Relaxed structures from a DFT study of these cases:
- a 2-atom W cluster on TiN(111), with a full layer of O in the places of the next N, and H on one O in three
- a single W adatom on TiN(111), with a full layer of O in the places of the next N, and H on one O in three
- a 3-atom W cluster on TiN(111), with a full layer of O in the places of the next N, and H on one O in three
- a 4-atom W cluster on TiN(111), with a full layer of O in the places of the next N, and H on one O in three
- a 5-atom W cluster on TiN(111), with a full layer of O in the places of the next N, and H on one O in three
- a 6-atom W cluster on TiN(111), with a full layer of O in the places of the next N, and H on one O in three

They can include metastable forms and reference structures, such as a clean host or a free molecule. Learned potentials proposed many of the starting structures, and made any amorphous part.

A slab (H4N36O24Ti48W3, net moment 1 μB), relaxed in r2SCAN+rVV10 with the first 48 atoms held:
115
Lattice="10.3475 0 0 -5.1737 8.9612 0 0 0 28.8" pbc="T T F"
O 4.307 1.491 2
O 9.481 1.491 2
O 1.72 2.984 2
O 6.894 2.984 2
O -0.866 4.478 2
O 4.307 4.478 2
O 1.72 5.971 2
O 6.894 5.971 2
O -0.866 7.465 2
O 4.307 7.465 2
O -3.454 8.958 2
O 1.72 8.958 2
Ti 0.858 1.491 2.95
Ti 6.032 1.491 2.95
Ti 3.445 2.984 2.95
Ti 8.618 2.984 2.95
Ti 0.858 4.478 2.95
Ti 6.032 4.478 2.95
Ti -1.729 5.971 2.95
Ti 3.445 5.971 2.95
Ti 0.858 7.465 2.95
Ti 6.031 7.465 2.95
Ti -1.729 8.958 2.95
Ti 3.445 8.958 2.95
N 2.583 1.491 4.17
N 7.756 1.491 4.17
N -0.004 2.984 4.17
N 5.17 2.984 4.17
N 2.583 4.478 4.17
N 7.756 4.478 4.17
N -0.004 5.971 4.17
N 5.17 5.971 4.17
N -2.591 7.465 4.17
N 2.583 7.465 4.17
N -0.004 8.958 4.17
N 5.17 8.958 4.17
Ti 4.307 1.491 5.389
Ti 9.481 1.491 5.389
Ti 1.72 2.984 5.389
Ti 6.894 2.984 5.389
Ti -0.866 4.478 5.389
Ti 4.307 4.478 5.389
Ti 1.72 5.971 5.389
Ti 6.894 5.971 5.389
Ti -0.866 7.465 5.389
Ti 4.307 7.465 5.389
Ti -3.454 8.958 5.389
Ti 1.72 8.958 5.389
N 0.859 1.495 6.616
N 6.031 1.492 6.615
N 3.447 2.985 6.616
N 8.621 2.983 6.616
N 0.855 4.475 6.616
N 6.03 4.476 6.616
N -1.733 5.972 6.616
N 3.443 5.974 6.613
N 0.86 7.464 6.615
N 6.035 7.466 6.616
N -1.729 8.956 6.617
N 3.445 8.956 6.615
Ti 10.342 0.003 7.844
Ti 2.586 1.488 7.844
Ti 7.754 1.488 7.841
Ti 2.582 4.479 7.839
Ti 7.757 4.473 7.845
Ti -0.01 5.975 7.844
Ti 5.168 5.972 7.839
Ti -0.001 8.959 7.841
Ti -0.008 2.983 7.858
Ti 5.173 2.979 7.858
Ti -2.588 7.467 7.858
Ti 2.58 7.469 7.859
N -0.857 1.505 9.07
N 4.302 1.501 9.065
N 1.711 2.985 9.076
N 6.889 2.994 9.065
N -0.859 4.474 9.069
N 4.314 4.466 9.074
N -3.449 5.98 9.077
N 1.732 5.973 9.06
N -0.883 7.463 9.07
N 4.3 7.455 9.06
N -3.453 8.95 9.069
N 1.725 8.951 9.062
Ti 8.673 0.029 10.2
Ti 3.449 0.058 10.232
Ti 6.046 1.468 10.184
Ti 8.564 3.011 10.232
Ti 0.804 7.435 10.201
Ti 0.902 1.424 10.265
Ti 3.372 2.988 10.272
Ti 6.067 4.543 10.273
Ti 0.894 4.553 10.254
Ti -1.691 5.901 10.265
Ti 3.486 5.901 10.263
Ti 5.95 7.472 10.254
O 10.331 0.008 11.29
O 2.584 1.492 11.28
O 2.58 4.479 11.273
O 7.755 4.478 11.28
O -0.007 5.987 11.29
O 5.171 5.974 11.273
O 7.768 1.496 11.379
O 0.002 2.994 11.397
O 5.175 2.976 11.361
O -2.601 7.465 11.398
O 2.592 7.451 11.367
O -0.014 8.952 11.379
H 5.285 2.785 12.337
H 2.554 7.515 12.349
H 0.034 3.05 12.359
H -2.667 7.464 12.359
W 7.649 1.052 13.344
W 0.429 8.835 13.344
W 5.853 1.806 14.516

A slab (H4N36O24Ti48W3, net moment 1 μB), relaxed in r2SCAN+rVV10 with the first 48 atoms held:
115
Lattice="10.3475 0 0 -5.1737 8.9612 0 0 0 28.8" pbc="T T F"
O 4.307 1.491 2
O 9.481 1.491 2
O 1.72 2.984 2
O 6.894 2.984 2
O -0.866 4.478 2
O 4.307 4.478 2
O 1.72 5.971 2
O 6.894 5.971 2
O -0.866 7.465 2
O 4.307 7.465 2
O -3.454 8.958 2
O 1.72 8.958 2
Ti 0.858 1.491 2.95
Ti 6.032 1.491 2.95
Ti 3.445 2.984 2.95
Ti 8.618 2.984 2.95
Ti 0.858 4.478 2.95
Ti 6.032 4.478 2.95
Ti -1.729 5.971 2.95
Ti 3.445 5.971 2.95
Ti 0.858 7.465 2.95
Ti 6.031 7.465 2.95
Ti -1.729 8.958 2.95
Ti 3.445 8.958 2.95
N 2.583 1.491 4.17
N 7.756 1.491 4.17
N -0.004 2.984 4.17
N 5.17 2.984 4.17
N 2.583 4.478 4.17
N 7.756 4.478 4.17
N -0.004 5.971 4.17
N 5.17 5.971 4.17
N -2.591 7.465 4.17
N 2.583 7.465 4.17
N -0.004 8.958 4.17
N 5.17 8.958 4.17
Ti 4.307 1.491 5.389
Ti 9.481 1.491 5.389
Ti 1.72 2.984 5.389
Ti 6.894 2.984 5.389
Ti -0.866 4.478 5.389
Ti 4.307 4.478 5.389
Ti 1.72 5.971 5.389
Ti 6.894 5.971 5.389
Ti -0.866 7.465 5.389
Ti 4.307 7.465 5.389
Ti -3.454 8.958 5.389
Ti 1.72 8.958 5.389
N 0.859 1.492 6.617
N 6.034 1.494 6.616
N 3.448 2.983 6.614
N 8.619 2.985 6.617
N 0.855 4.472 6.615
N 6.028 4.478 6.614
N -1.732 5.974 6.614
N 3.441 5.973 6.615
N 0.862 7.462 6.615
N 6.034 7.468 6.616
N -1.727 8.955 6.613
N 3.444 8.956 6.617
Ti 10.336 0.001 7.847
Ti 2.587 1.485 7.847
Ti 7.764 1.486 7.846
Ti 2.581 4.476 7.838
Ti 7.75 4.479 7.847
Ti -0.005 5.969 7.838
Ti 5.167 5.977 7.839
Ti 0.002 8.959 7.838
Ti -0.011 2.973 7.864
Ti 5.173 2.985 7.855
Ti -2.592 7.468 7.856
Ti 2.584 7.466 7.858
N -0.864 1.496 9.076
N 4.304 1.502 9.06
N 1.711 2.99 9.066
N 6.882 2.991 9.068
N -0.856 4.472 9.066
N 4.314 4.467 9.071
N -3.442 5.976 9.061
N 1.723 5.975 9.073
N -0.878 7.465 9.071
N 4.299 7.462 9.067
N 1.722 8.949 9.066
N -3.441 8.951 9.069
Ti 8.64 0.033 10.212
Ti 6.022 1.442 10.207
Ti 0.912 1.456 10.226
Ti 8.561 3.014 10.226
Ti 5.994 7.434 10.21
Ti 3.497 0.066 10.261
Ti 3.363 2.982 10.258
Ti 0.895 4.542 10.274
Ti 6.066 4.557 10.261
Ti -1.69 5.899 10.257
Ti 3.484 5.902 10.252
Ti 0.779 7.463 10.252
O 5.193 0.002 11.298
O 2.591 1.488 11.274
O 2.585 4.475 11.271
O 7.75 4.484 11.274
O -0.007 5.972 11.272
O 5.162 5.993 11.296
O 7.715 1.529 11.37
O -0.012 2.97 11.367
O 5.161 2.995 11.391
O 2.56 7.424 11.376
O -2.576 7.463 11.391
O -5.125 8.945 11.376
H -0.105 2.805 12.337
H 5.131 3.026 12.354
H -2.531 7.447 12.354
H 2.594 7.475 12.363
W 7.788 0.951 13.298
W 4.675 8.75 13.307
W -0.802 1.67 14.55

A slab (H4N36O24Ti48W3, net moment 1 μB), relaxed in r2SCAN+rVV10 with the first 48 atoms held:
115
Lattice="10.3475 0 0 -5.1737 8.9612 0 0 0 28.8" pbc="T T F"
O 4.307 1.491 2
O 9.481 1.491 2
O 1.72 2.984 2
O 6.894 2.984 2
O -0.866 4.478 2
O 4.307 4.478 2
O 1.72 5.971 2
O 6.894 5.971 2
O -0.866 7.465 2
O 4.307 7.465 2
O -3.454 8.958 2
O 1.72 8.958 2
Ti 0.858 1.491 2.95
Ti 6.032 1.491 2.95
Ti 3.445 2.984 2.95
Ti 8.618 2.984 2.95
Ti 0.858 4.478 2.95
Ti 6.032 4.478 2.95
Ti -1.729 5.971 2.95
Ti 3.445 5.971 2.95
Ti 0.858 7.465 2.95
Ti 6.031 7.465 2.95
Ti -1.729 8.958 2.95
Ti 3.445 8.958 2.95
N 2.583 1.491 4.17
N 7.756 1.491 4.17
N -0.004 2.984 4.17
N 5.17 2.984 4.17
N 2.583 4.478 4.17
N 7.756 4.478 4.17
N -0.004 5.971 4.17
N 5.17 5.971 4.17
N -2.591 7.465 4.17
N 2.583 7.465 4.17
N -0.004 8.958 4.17
N 5.17 8.958 4.17
Ti 4.307 1.491 5.389
Ti 9.481 1.491 5.389
Ti 1.72 2.984 5.389
Ti 6.894 2.984 5.389
Ti -0.866 4.478 5.389
Ti 4.307 4.478 5.389
Ti 1.72 5.971 5.389
Ti 6.894 5.971 5.389
Ti -0.866 7.465 5.389
Ti 4.307 7.465 5.389
Ti -3.454 8.958 5.389
Ti 1.72 8.958 5.389
N 0.855 1.492 6.613
N 6.028 1.492 6.615
N 3.448 2.981 6.615
N 8.62 2.988 6.616
N 0.86 4.474 6.613
N 6.03 4.475 6.617
N -1.728 5.972 6.616
N 3.447 5.974 6.616
N 0.861 7.463 6.613
N 6.032 7.465 6.616
N -1.732 8.952 6.614
N 3.441 8.958 6.613
Ti 2.582 1.488 7.838
Ti 7.754 1.495 7.837
Ti 2.588 4.477 7.837
Ti 7.748 4.482 7.845
Ti -0.001 5.965 7.845
Ti 5.177 5.966 7.845
Ti -0.006 8.956 7.838
Ti 5.162 8.958 7.845
Ti -0.005 2.987 7.855
Ti 5.17 2.985 7.856
Ti -2.598 7.453 7.863
Ti 2.585 7.465 7.854
N -0.856 1.494 9.06
N 4.309 1.494 9.072
N 1.708 2.984 9.07
N 6.885 2.981 9.066
N -0.855 4.47 9.067
N 4.309 4.468 9.066
N -3.45 5.977 9.076
N 1.718 5.983 9.06
N -0.876 7.471 9.066
N 4.295 7.471 9.067
N 1.726 8.948 9.07
N -3.443 8.953 9.066
Ti 8.581 2.953 10.209
Ti 6.053 4.514 10.211
Ti -1.675 5.936 10.225
Ti 3.437 5.923 10.209
Ti 5.974 7.494 10.225
Ti 3.482 0.061 10.274
Ti 8.653 0.076 10.26
Ti 0.897 1.419 10.256
Ti 6.07 1.421 10.251
Ti 3.365 2.983 10.252
Ti 0.909 4.547 10.26
Ti 0.776 7.463 10.256
O 10.336 0.003 11.273
O 2.58 1.491 11.271
O 7.75 1.513 11.296
O 2.605 4.483 11.296
O 0.004 5.968 11.273
O -0.002 8.956 11.271
O 5.147 2.945 11.376
O 0.01 2.982 11.39
O -2.538 4.463 11.373
O 5.13 6.01 11.374
O -2.599 7.451 11.365
O 2.574 7.476 11.39
H -2.695 7.285 12.336
H 0.054 2.968 12.353
H 5.177 2.998 12.362
H 2.54 7.508 12.353
W 7.271 4.259 13.305
W 5.222 5.442 13.305
W -3.354 6.144 14.547

A slab (H4N36O24Ti48W3, net moment 1 μB), relaxed in r2SCAN+rVV10 with the first 48 atoms held:
115
Lattice="10.3475 0 0 -5.1737 8.9612 0 0 0 28.8" pbc="T T F"
O 4.307 1.491 2
O 9.481 1.491 2
O 1.72 2.984 2
O 6.894 2.984 2
O -0.866 4.478 2
O 4.307 4.478 2
O 1.72 5.971 2
O 6.894 5.971 2
O -0.866 7.465 2
O 4.307 7.465 2
O -3.454 8.958 2
O 1.72 8.958 2
Ti 0.858 1.491 2.95
Ti 6.032 1.491 2.95
Ti 3.445 2.984 2.95
Ti 8.618 2.984 2.95
Ti 0.858 4.478 2.95
Ti 6.032 4.478 2.95
Ti -1.729 5.971 2.95
Ti 3.445 5.971 2.95
Ti 0.858 7.465 2.95
Ti 6.031 7.465 2.95
Ti -1.729 8.958 2.95
Ti 3.445 8.958 2.95
N 2.583 1.491 4.17
N 7.756 1.491 4.17
N -0.004 2.984 4.17
N 5.17 2.984 4.17
N 2.583 4.478 4.17
N 7.756 4.478 4.17
N -0.004 5.971 4.17
N 5.17 5.971 4.17
N -2.591 7.465 4.17
N 2.583 7.465 4.17
N -0.004 8.958 4.17
N 5.17 8.958 4.17
Ti 4.307 1.491 5.389
Ti 9.481 1.491 5.389
Ti 1.72 2.984 5.389
Ti 6.894 2.984 5.389
Ti -0.866 4.478 5.389
Ti 4.307 4.478 5.389
Ti 1.72 5.971 5.389
Ti 6.894 5.971 5.389
Ti -0.866 7.465 5.389
Ti 4.307 7.465 5.389
Ti -3.454 8.958 5.389
Ti 1.72 8.958 5.389
N 0.854 1.483 6.617
N 6.034 1.491 6.616
N 3.447 2.982 6.611
N 8.619 2.981 6.615
N 0.856 4.47 6.613
N 6.034 4.483 6.612
N -1.727 5.971 6.612
N 3.443 5.979 6.619
N 0.864 7.465 6.614
N 6.029 7.471 6.619
N -1.728 8.956 6.612
N 3.44 8.955 6.622
Ti 2.58 1.496 7.826
Ti 5.181 2.997 7.838
Ti 2.58 4.479 7.828
Ti 7.757 4.47 7.839
Ti 0.006 5.969 7.831
Ti 5.169 5.975 7.82
Ti 7.762 1.491 7.851
Ti -0.008 2.969 7.851
Ti -2.598 7.46 7.851
Ti 2.584 7.463 7.873
Ti 0.005 8.953 7.854
Ti 5.145 8.953 7.874
N 4.305 4.469 9.042
N -0.864 7.492 9.047
N -0.855 1.49 9.072
N 4.282 1.479 9.051
N 1.695 2.979 9.066
N 6.894 2.978 9.051
N -0.851 4.479 9.057
N 1.726 5.985 9.07
N 6.894 5.978 9.059
N 4.31 7.46 9.101
N -3.454 8.934 9.077
N 1.728 8.957 9.083
Ti 5.99 1.465 10.205
Ti 3.366 2.948 10.236
Ti 8.607 2.97 10.19
Ti 6.045 4.495 10.17
Ti 3.465 5.908 10.23
Ti -1.66 6.038 10.225
Ti 8.638 0.062 10.27
Ti 0.884 1.398 10.26
Ti 0.918 4.545 10.254
Ti 0.786 7.482 10.265
Ti 6.017 7.452 10.322
Ti -1.737 8.941 10.335
O 5.168 0.022 11.289
O 2.574 1.484 11.264
O 5.055 3.007 11.284
O -2.423 4.546 11.291
O 2.604 4.461 11.295
O 0.013 5.972 11.276
O -2.594 7.429 11.28
O 5.156 8.944 11.291
O 0.013 2.976 11.384
O 2.579 7.456 11.403
O 7.693 1.551 11.49
O 5.124 5.826 11.456
H 0.003 2.934 12.348
H 2.587 7.419 12.365
W 5.267 4.264 12.937
W 6.814 2.366 13.132
W 7.501 4.578 13.217
H 5.256 2.797 14.125
H 6.041 5.316 14.326

A slab (H4N36O24Ti48W3, net moment 0.8 μB), relaxed in RPBE with the first 48 atoms held:
115
Lattice="10.3475 0 0 -5.1737 8.9612 0 0 0 28.8" pbc="T T F"
O 4.307 1.491 2
O 9.481 1.491 2
O 1.72 2.984 2
O 6.894 2.984 2
O -0.866 4.478 2
O 4.307 4.478 2
O 1.72 5.971 2
O 6.894 5.971 2
O -0.866 7.465 2
O 4.307 7.465 2
O -3.454 8.958 2
O 1.72 8.958 2
Ti 0.858 1.491 2.95
Ti 6.032 1.491 2.95
Ti 3.445 2.984 2.95
Ti 8.619 2.984 2.95
Ti 0.858 4.478 2.95
Ti 6.032 4.478 2.95
Ti -1.729 5.971 2.95
Ti 3.445 5.971 2.95
Ti 0.858 7.465 2.95
Ti 6.031 7.465 2.95
Ti -1.729 8.958 2.95
Ti 3.445 8.958 2.95
N 2.583 1.491 4.17
N 7.756 1.491 4.17
N -0.004 2.984 4.17
N 5.17 2.984 4.17
N 2.583 4.478 4.17
N 7.756 4.478 4.17
N -0.004 5.971 4.17
N 5.17 5.971 4.17
N -2.591 7.465 4.17
N 2.583 7.465 4.17
N -0.004 8.958 4.17
N 5.17 8.958 4.17
Ti 4.307 1.491 5.389
Ti 9.481 1.491 5.389
Ti 1.72 2.984 5.389
Ti 6.894 2.984 5.389
Ti -0.866 4.478 5.389
Ti 4.307 4.478 5.389
Ti 1.72 5.971 5.389
Ti 6.894 5.971 5.389
Ti -0.866 7.465 5.389
Ti 4.307 7.465 5.389
Ti -3.454 8.958 5.389
Ti 1.72 8.958 5.389
N 0.86 1.494 6.648
N 6.031 1.491 6.649
N 3.448 2.985 6.649
N 8.62 2.982 6.649
N 0.854 4.476 6.649
N 6.03 4.475 6.648
N -1.733 5.971 6.648
N 3.443 5.975 6.646
N -4.312 7.467 6.649
N 0.859 7.465 6.647
N -1.727 8.956 6.649
N 3.444 8.957 6.647
Ti 10.342 0.005 7.899
Ti 2.587 1.489 7.899
Ti 7.755 1.487 7.899
Ti -0.008 2.981 7.907
Ti 5.173 2.979 7.91
Ti 2.582 4.479 7.893
Ti 7.756 4.473 7.899
Ti -0.01 5.977 7.899
Ti 5.168 5.972 7.893
Ti -2.586 7.467 7.907
Ti 2.579 7.471 7.91
Ti 0 8.958 7.899
N -0.857 1.504 9.146
N 4.305 1.499 9.141
N 1.711 2.985 9.147
N 6.888 2.99 9.141
N -0.862 4.47 9.142
N 4.314 4.466 9.145
N -3.449 5.979 9.147
N 1.73 5.977 9.134
N -0.883 7.463 9.146
N 4.298 7.46 9.133
N -3.449 8.95 9.142
N 1.725 8.951 9.14
Ti 8.67 0.032 10.299
Ti 3.452 0.056 10.328
Ti 6.046 1.467 10.285
Ti 8.564 3.008 10.328
Ti 0.894 4.551 10.341
Ti 0.802 7.438 10.299
Ti 5.951 7.47 10.341
Ti 0.901 1.424 10.354
Ti 3.371 2.987 10.359
Ti 6.066 4.543 10.359
Ti -1.693 5.901 10.354
Ti 3.487 5.9 10.352
O 10.336 0.005 11.411
O 2.582 1.492 11.403
O 2.58 4.478 11.396
O 7.756 4.479 11.403
O -0.007 5.981 11.411
O 5.171 5.973 11.396
O 7.762 1.494 11.546
O 0.007 2.995 11.53
O 5.173 2.978 11.495
O 2.594 7.446 11.499
O -2.606 7.461 11.53
O -0.01 8.955 11.546
H 5.276 2.8 12.474
H 0.064 3.063 12.496
H -2.694 7.445 12.496
H 2.56 7.504 12.485
W 7.637 1.077 13.544
W 0.413 8.856 13.544
W 5.837 1.831 14.775

A slab (H4N36O24Ti48W3, net moment 0.8 μB), relaxed in PBEsol with the first 48 atoms held:
115
Lattice="10.3475 0 0 -5.1737 8.9612 0 0 0 28.8" pbc="T T F"
O 4.307 1.491 2
O 9.481 1.491 2
O 1.72 2.984 2
O 6.894 2.984 2
O -0.866 4.478 2
O 4.307 4.478 2
O 1.72 5.971 2
O 6.894 5.971 2
O -0.866 7.465 2
O 4.307 7.465 2
O -3.454 8.958 2
O 1.72 8.958 2
Ti 0.858 1.491 2.95
Ti 6.032 1.491 2.95
Ti 3.445 2.984 2.95
Ti 8.619 2.984 2.95
Ti 0.858 4.478 2.95
Ti 6.032 4.478 2.95
Ti -1.729 5.971 2.95
Ti 3.445 5.971 2.95
Ti 0.858 7.465 2.95
Ti 6.031 7.465 2.95
Ti -1.729 8.958 2.95
Ti 3.445 8.958 2.95
N 2.583 1.491 4.17
N 7.756 1.491 4.17
N -0.004 2.984 4.17
N 5.17 2.984 4.17
N 2.583 4.478 4.17
N 7.756 4.478 4.17
N -0.004 5.971 4.17
N 5.17 5.971 4.17
N -2.591 7.465 4.17
N 2.583 7.465 4.17
N -0.004 8.958 4.17
N 5.17 8.958 4.17
Ti 4.307 1.491 5.389
Ti 9.481 1.491 5.389
Ti 1.72 2.984 5.389
Ti 6.894 2.984 5.389
Ti -0.866 4.478 5.389
Ti 4.307 4.478 5.389
Ti 1.72 5.971 5.389
Ti 6.894 5.971 5.389
Ti -0.866 7.465 5.389
Ti 4.307 7.465 5.389
Ti -3.454 8.958 5.389
Ti 1.72 8.958 5.389
N 0.859 1.495 6.603
N 6.031 1.492 6.603
N 3.448 2.985 6.604
N 8.621 2.983 6.604
N 0.855 4.475 6.604
N 6.03 4.476 6.604
N -1.733 5.973 6.603
N 3.443 5.974 6.601
N 0.86 7.465 6.602
N 6.035 7.466 6.604
N -1.729 8.956 6.604
N 3.444 8.957 6.602
Ti 10.342 0.004 7.821
Ti 2.586 1.489 7.821
Ti 7.756 1.489 7.82
Ti -0.007 2.983 7.84
Ti 5.172 2.981 7.84
Ti 2.583 4.479 7.817
Ti 7.756 4.474 7.821
Ti -0.01 5.976 7.82
Ti 5.168 5.971 7.817
Ti -2.588 7.467 7.84
Ti 2.581 7.468 7.841
Ti -0.002 8.958 7.82
N -0.856 1.504 9.037
N 4.301 1.5 9.031
N 1.713 2.985 9.043
N 6.889 2.995 9.031
N -0.859 4.472 9.035
N 4.314 4.467 9.042
N -3.451 5.978 9.043
N 1.732 5.973 9.026
N -0.883 7.463 9.037
N 4.299 7.455 9.026
N -3.452 8.95 9.035
N 1.724 8.951 9.028
Ti 6.043 1.472 10.137
Ti 8.674 0.028 10.157
Ti 3.446 0.06 10.187
Ti 0.901 1.422 10.219
Ti 3.372 2.986 10.23
Ti 8.564 3.014 10.187
Ti 6.067 4.542 10.23
Ti 0.896 4.555 10.209
Ti -1.69 5.9 10.219
Ti 3.487 5.899 10.222
Ti 0.804 7.432 10.157
Ti 5.947 7.471 10.209
O 2.581 1.49 11.24
O 2.58 4.477 11.233
O 7.757 4.479 11.24
O 5.172 5.974 11.233
O 10.331 0.007 11.251
O 7.761 1.495 11.343
O 0.002 2.993 11.348
O 5.179 2.968 11.325
O -0.007 5.987 11.251
O -2.602 7.463 11.348
O 2.591 7.451 11.324
O -0.01 8.957 11.343
H 5.303 2.752 12.313
H 0.037 3.052 12.319
H -2.671 7.462 12.319
H 2.535 7.546 12.32
W 7.663 1.014 13.272
W 0.455 8.802 13.272
W 5.863 1.786 14.442

A slab (H4N36O24Ti48W3, net moment 0.8 μB), relaxed in RPBE with the first 48 atoms held:
115
Lattice="10.3475 0 0 -5.1737 8.9612 0 0 0 28.8" pbc="T T F"
O 4.307 1.491 2
O 9.481 1.491 2
O 1.72 2.984 2
O 6.894 2.984 2
O -0.866 4.478 2
O 4.307 4.478 2
O 1.72 5.971 2
O 6.894 5.971 2
O -0.866 7.465 2
O 4.307 7.465 2
O -3.454 8.958 2
O 1.72 8.958 2
Ti 0.858 1.491 2.95
Ti 6.032 1.491 2.95
Ti 3.445 2.984 2.95
Ti 8.619 2.984 2.95
Ti 0.858 4.478 2.95
Ti 6.032 4.478 2.95
Ti -1.729 5.971 2.95
Ti 3.445 5.971 2.95
Ti 0.858 7.465 2.95
Ti 6.031 7.465 2.95
Ti -1.729 8.958 2.95
Ti 3.445 8.958 2.95
N 2.583 1.491 4.17
N 7.756 1.491 4.17
N -0.004 2.984 4.17
N 5.17 2.984 4.17
N 2.583 4.478 4.17
N 7.756 4.478 4.17
N -0.004 5.971 4.17
N 5.17 5.971 4.17
N -2.591 7.465 4.17
N 2.583 7.465 4.17
N -0.004 8.958 4.17
N 5.17 8.958 4.17
Ti 4.307 1.491 5.389
Ti 9.481 1.491 5.389
Ti 1.72 2.984 5.389
Ti 6.894 2.984 5.389
Ti -0.866 4.478 5.389
Ti 4.307 4.478 5.389
Ti 1.72 5.971 5.389
Ti 6.894 5.971 5.389
Ti -0.866 7.465 5.389
Ti 4.307 7.465 5.389
Ti -3.454 8.958 5.389
Ti 1.72 8.958 5.389
N 0.859 1.491 6.65
N 6.034 1.494 6.649
N 3.448 2.982 6.647
N 8.619 2.985 6.65
N 0.855 4.472 6.647
N 6.028 4.479 6.646
N -1.732 5.973 6.647
N 3.442 5.974 6.648
N 0.862 7.463 6.648
N 6.033 7.469 6.649
N -1.726 8.955 6.646
N 3.444 8.957 6.651
Ti 10.337 0.002 7.902
Ti 2.586 1.483 7.9
Ti 7.763 1.488 7.902
Ti -0.011 2.972 7.916
Ti 5.174 2.985 7.908
Ti 2.582 4.477 7.89
Ti 7.748 4.477 7.9
Ti -0.004 5.97 7.89
Ti 5.167 5.978 7.894
Ti -2.593 7.469 7.908
Ti 2.584 7.466 7.911
Ti 0.003 8.959 7.894
N 4.311 1.501 9.136
N 1.71 2.987 9.139
N 6.881 2.99 9.145
N -0.858 4.47 9.139
N 4.313 4.468 9.142
N -3.446 5.979 9.136
N 1.723 5.975 9.144
N -0.878 7.465 9.142
N 4.299 7.464 9.142
N -3.442 8.95 9.145
N 1.723 8.951 9.142
N -0.863 1.496 9.151
Ti 8.64 0.034 10.299
Ti 6.031 1.44 10.312
Ti 0.911 1.453 10.32
Ti 3.364 2.982 10.344
Ti 8.56 3.011 10.32
Ti -1.69 5.9 10.344
Ti 3.482 5.901 10.341
Ti 5.989 7.438 10.312
Ti 0.779 7.462 10.341
Ti 3.496 0.066 10.351
Ti 0.897 4.545 10.362
Ti 6.066 4.556 10.351
O 5.185 0 11.418
O 2.591 1.489 11.397
O 2.584 4.474 11.395
O 7.751 4.484 11.397
O -0.008 5.971 11.395
O 5.164 5.986 11.418
O 7.734 1.521 11.542
O -0.008 2.977 11.495
O 5.157 2.998 11.524
O 2.562 7.43 11.506
O -2.572 7.461 11.524
O -5.141 8.954 11.542
H -0.095 2.827 12.47
H 5.096 3.045 12.491
H -2.501 7.432 12.491
H 2.591 7.48 12.493
W 7.848 1.027 13.526
W 4.722 8.804 13.525
W -0.727 1.729 14.824

A slab (H4N36O24Ti48W3, net moment 0.9 μB), relaxed in PBEsol with the first 48 atoms held:
115
Lattice="10.3475 0 0 -5.1737 8.9612 0 0 0 28.8" pbc="T T F"
O 4.307 1.491 2
O 9.481 1.491 2
O 1.72 2.984 2
O 6.894 2.984 2
O -0.866 4.478 2
O 4.307 4.478 2
O 1.72 5.971 2
O 6.894 5.971 2
O -0.866 7.465 2
O 4.307 7.465 2
O -3.454 8.958 2
O 1.72 8.958 2
Ti 0.858 1.491 2.95
Ti 6.032 1.491 2.95
Ti 3.445 2.984 2.95
Ti 8.619 2.984 2.95
Ti 0.858 4.478 2.95
Ti 6.032 4.478 2.95
Ti -1.729 5.971 2.95
Ti 3.445 5.971 2.95
Ti 0.858 7.465 2.95
Ti 6.031 7.465 2.95
Ti -1.729 8.958 2.95
Ti 3.445 8.958 2.95
N 2.583 1.491 4.17
N 7.756 1.491 4.17
N -0.004 2.984 4.17
N 5.17 2.984 4.17
N 2.583 4.478 4.17
N 7.756 4.478 4.17
N -0.004 5.971 4.17
N 5.17 5.971 4.17
N -2.591 7.465 4.17
N 2.583 7.465 4.17
N -0.004 8.958 4.17
N 5.17 8.958 4.17
Ti 4.307 1.491 5.389
Ti 9.481 1.491 5.389
Ti 1.72 2.984 5.389
Ti 6.894 2.984 5.389
Ti -0.866 4.478 5.389
Ti 4.307 4.478 5.389
Ti 1.72 5.971 5.389
Ti 6.894 5.971 5.389
Ti -0.866 7.465 5.389
Ti 4.307 7.465 5.389
Ti -3.454 8.958 5.389
Ti 1.72 8.958 5.389
N 0.859 1.492 6.604
N 6.034 1.495 6.603
N 3.448 2.983 6.601
N 8.619 2.985 6.604
N 0.855 4.472 6.603
N 6.028 4.478 6.601
N -1.731 5.974 6.601
N 3.441 5.974 6.603
N 0.862 7.462 6.603
N 6.034 7.469 6.603
N -1.727 8.955 6.601
N 3.443 8.955 6.605
Ti 10.337 0.001 7.824
Ti 2.588 1.486 7.822
Ti 7.763 1.487 7.824
Ti -0.01 2.974 7.845
Ti 5.172 2.986 7.838
Ti 2.582 4.476 7.816
Ti 7.75 4.479 7.822
Ti -0.005 5.97 7.816
Ti 5.166 5.977 7.815
Ti -2.591 7.468 7.838
Ti 2.583 7.466 7.841
Ti 0.003 8.959 7.815
N 4.306 1.503 9.025
N 9.483 1.495 9.042
N 1.71 2.991 9.033
N 6.882 2.992 9.035
N -0.856 4.472 9.033
N 4.313 4.469 9.037
N -3.442 5.976 9.025
N 1.721 5.973 9.041
N -0.877 7.465 9.037
N 4.299 7.462 9.034
N 1.722 8.949 9.034
N -3.44 8.952 9.035
Ti 8.637 0.029 10.166
Ti 3.497 0.069 10.214
Ti 6.02 1.44 10.165
Ti 0.915 1.46 10.182
Ti 3.361 2.982 10.211
Ti 8.564 3.018 10.182
Ti 0.896 4.543 10.235
Ti 6.068 4.559 10.214
Ti -1.689 5.898 10.211
Ti 3.484 5.9 10.211
Ti 5.994 7.429 10.164
Ti 0.777 7.463 10.211
O 2.591 1.489 11.232
O 2.585 4.473 11.231
O 7.751 4.485 11.232
O -0.009 5.972 11.231
O 5.192 0.004 11.26
O 7.72 1.538 11.337
O -0.018 2.961 11.327
O 5.161 2.996 11.34
O 5.164 5.995 11.261
O 2.556 7.42 11.33
O -2.577 7.463 11.34
O -5.118 8.948 11.334
H -0.136 2.759 12.307
H 5.128 3.025 12.312
H -2.535 7.45 12.312
H 2.615 7.524 12.332
W 7.798 0.921 13.229
W 4.662 8.695 13.224
W -0.772 1.623 14.472
